Relaxed structures: Cc Cu2GeS3(010) on I-42d CuGaS2(110)

1 cell of Cu2GeS3(010) on 1 of CuGaS2(110), with [100] along [1-11]; the film is strained by +0.9% and +0.2% in the plane and −0.3% along its normal. The learned potential PET-MAD placed the film on the substrate, for up to three pairs of terminations. DFT then relaxed up to 6 Å on each side of the interface, with the rest of the substrate held and the rest of the film rigid, and the same atoms of each slab alone.

The interface (28 Cu, 12 Ga, 8 Ge and 48 S atoms), relaxed in r2SCAN+rVV10:
96
Lattice="6.4373 0 0 -2.0646 6.0972 0 0 0 57.6" pbc="T T F"
S 3.248 2.337 7.085
S -1.048 5.406 7.41
Ga 2.928 0.373 7.93
Cu 5.068 3.237 7.939
Cu 2.353 2.87 9.107
S 0.088 2.283 9.318
S 2.195 5.25 9.285
Ga 4.312 6.092 9.282
Cu 1.143 6.093 11.147
S 3.263 2.287 11.151
Ga -1.013 3.061 11.161
S -1.018 5.346 11.168
Cu 0 0 13.037
S 0.029 2.285 13.039
Ga 2.186 3.049 13.037
S 2.218 5.337 13.036
Ga 3.219 0 14.913
S 3.25 2.288 14.915
Cu -1.032 3.049 14.913
S -1.003 5.334 14.911
Ga 0 0 16.789
S 0.031 2.288 16.787
Cu 2.186 3.049 16.789
S 2.216 5.334 16.791
Cu 3.219 0 18.665
S 3.248 2.285 18.663
Ga -1.032 3.049 18.665
S -1.001 5.337 18.666
Cu 0 0 20.54
S 0.029 2.285 20.542
Ga 2.186 3.049 20.54
S 2.218 5.337 20.539
Ga 3.219 0 22.416
S 3.25 2.288 22.418
Cu -1.032 3.049 22.416
S -1.003 5.334 22.415
Ga 0 0 24.288
S 0.03 2.287 24.286
Cu 2.183 3.048 24.286
S 2.216 5.333 24.296
S 3.249 2.281 26.153
Ga -1.03 3.049 26.166
S -0.999 5.335 26.158
Cu 1.162 6.089 26.181
S 0.017 2.281 28.044
Ga 2.173 3.018 28.032
S 2.238 5.332 28.042
Cu -2.04 6.091 28.045
S 3.263 2.248 29.9
Cu -1.03 3.078 29.934
S -1.009 5.359 29.913
Ge 1.107 6.031 29.937
Cu 2.176 3.086 31.744
S 2.229 5.347 31.71
Cu 0 0.027 31.777
S 0.043 2.295 31.776
Cu 3.248 0.029 33.573
S 3.233 2.314 33.595
Ge 5.35 2.954 33.559
S -0.966 5.303 33.607
S 0.065 2.252 35.447
Cu 2.218 3.091 35.471
S 2.201 5.376 35.462
Ge 4.322 6.001 35.497
Cu 3.217 0.025 37.334
S 3.256 2.298 37.336
Cu -1.034 3.073 37.283
S -0.995 5.346 37.282
Cu 0.028 0.038 39.142
Ge 2.139 2.952 39.124
S 0.018 2.325 39.157
S 2.247 5.301 39.173
S 3.284 2.252 41.016
Cu -1 3.091 41.04
S -1.017 5.376 41.032
Ge 1.103 6.001 41.066
Cu -0.002 0.025 42.903
S 0.037 2.298 42.905
Cu 2.185 3.073 42.852
S 2.224 5.346 42.851
Cu 3.246 0.038 44.711
S 3.236 2.325 44.726
Ge 5.357 2.952 44.693
S -0.972 5.301 44.742
S 0.051 2.249 46.593
Cu 2.207 3.095 46.606
S 2.202 5.381 46.602
Ge 4.329 5.995 46.633
S -0.986 5.341 48.41
S 3.229 2.282 48.501
Cu 5.398 3.035 48.474
Cu 1.211 6.077 48.546
Cu 6.045 0.27 49.76
Ge 1.858 3.299 49.868
S -0.013 2.375 50.44
S 2.147 5.338 50.527

The strained slab of Cc Cu2GeS3(010) alone (16 Cu, 8 Ge and 24 S atoms), relaxed in r2SCAN+rVV10:
48
Lattice="6.4373 0 0 -2.0646 6.0972 0 0 0 34.56" pbc="T T F"
S 3.204 2.308 6.848
S -1.047 5.429 6.938
Ge 2.874 0.282 7.57
Cu 5.033 3.331 7.599
Cu 2.237 3.003 8.802
Cu 6.433 0.005 8.88
S 2.213 5.314 8.878
S 0.046 2.299 8.973
Cu 3.254 0.041 10.752
S 3.231 2.334 10.773
Ge 5.357 2.951 10.754
S -0.981 5.305 10.788
S 0.067 2.257 12.637
Cu 2.22 3.096 12.661
S 2.203 5.381 12.653
Ge 4.324 6.006 12.687
Cu 3.219 0.03 14.524
S 3.258 2.303 14.527
Cu -1.032 3.078 14.473
S -0.993 5.351 14.472
Cu 0.029 0.043 16.332
S 0.019 2.331 16.347
Ge 2.14 2.957 16.314
S 2.248 5.306 16.363
S 3.285 2.257 18.206
Cu -0.999 3.096 18.23
S -1.016 5.381 18.222
Ge 1.105 6.006 18.257
Cu 2.187 3.078 20.043
S 2.226 5.351 20.041
Cu 0 0.03 20.093
S 0.039 2.303 20.096
Cu 3.248 0.043 21.901
S 3.238 2.331 21.916
Ge 5.359 2.957 21.883
S -0.97 5.306 21.932
S 0.053 2.255 23.783
Cu 2.209 3.1 23.796
S 2.204 5.386 23.792
Ge 4.331 6 23.823
S -0.984 5.347 25.601
S 3.23 2.288 25.692
Cu 5.4 3.04 25.664
Cu 1.213 6.083 25.736
Cu 6.047 0.276 26.95
Ge 1.86 3.305 27.058
S -0.011 2.38 27.63
S 2.149 5.343 27.717
